Y3Lu3Al2O2 (Fmmm)

This crystal was derived from Y3AlO (Pm-3m; itself a constructed crystal) by replacing 50% of the Y by Lu in an ordered pattern.

Method
The geometry is from r2SCAN (our DFT code, 500 eV cutoff) under symmetry constraints. Values from the hybrid HSE06 (our DFT code), PBEsol (our DFT code) and the machine-learned potential MACE-MPA-0 follow a separate relaxation.

Computing times, on virtual CPUs of a shared Intel Xeon server
Method | k-points | One run
r2SCAN (our DFT code) | 7×7×7 | 2.5 min on 1 CPU
PBEsol (our DFT code) | 7×7×7 | 1.8 min on 1 CPU
OFR2 (VASP) | 7×7×7 | not given
r2SCAN+rVV10 (our DFT code) | 7×7×7 | 1.7 min on 1 CPU
HSE06 (our DFT code) | 7×7×7 | 1.9 min on 12 CPUs
MACE-MPA-0 | n/a | under 1 s on 1 CPU
One run is the wall time to compute the 10-atom cell from scratch, at fixed geometry with those k-points, plus any analysis of its bands, orbitals and charges, which differs between methods.

HSE06 tends to make a metal's bands too wide and its moments too large, so a GGA is often nearer to measurement. The density of states is a broadened average over interpolated bands, and can be 20% or more from the value at the Fermi level itself.

Structure
The crystal is orthorhombic (Fmmm). Its primitive cell in POSCAR format:
Y3Lu3Al2O2
1.0
4.6669 0 4.5536
0 4.742 4.5536
-4.6669 0 4.5536
O Al Y Lu
2 2 3 3
Direct
0.2574 0.5 0.7426
0.7426 0.5 0.2574
0 0 0
0.5 0 0.5
0 0.5 0
0.5 0 0
0 0 0.5
0.5 0.5 0.5
0 0.5 0.5
0.5 0.5 0

Stability
At 0 K, r2SCAN finds no imaginary vibration at the zone centre, though MACE-MPA-0 finds it unstable, with imaginary vibration in a supercell of 80 atoms (down to 32i cm⁻¹).

Properties
Property | Method and value
Formation energy (eV/atom) | r2SCAN gives −1.458, HSE06 gives −1.371, PBEsol gives −1.400, MACE-MPA-0 gives −1.417
Volume per atom (Å³) | r2SCAN gives 20.15, HSE06 gives 20.33, PBEsol gives 19.63, MACE-MPA-0 gives 20.88
Bulk modulus (GPa) | PBEsol gives 93, MACE-MPA-0 gives 80
Density of states within 0.4 eV of E_F (states/eV per atom) | r2SCAN gives 0.57, HSE06 gives 0.52, PBEsol gives 0.56
Shear modulus (GPa) | PBEsol gives 57, MACE-MPA-0 gives 54
Debye temperature from elasticity (K) | PBEsol gives 339, MACE-MPA-0 gives 333

It has no band gap in r2SCAN, and the states at the Fermi level are mainly Y d and Lu d. It has none in HSE06 either.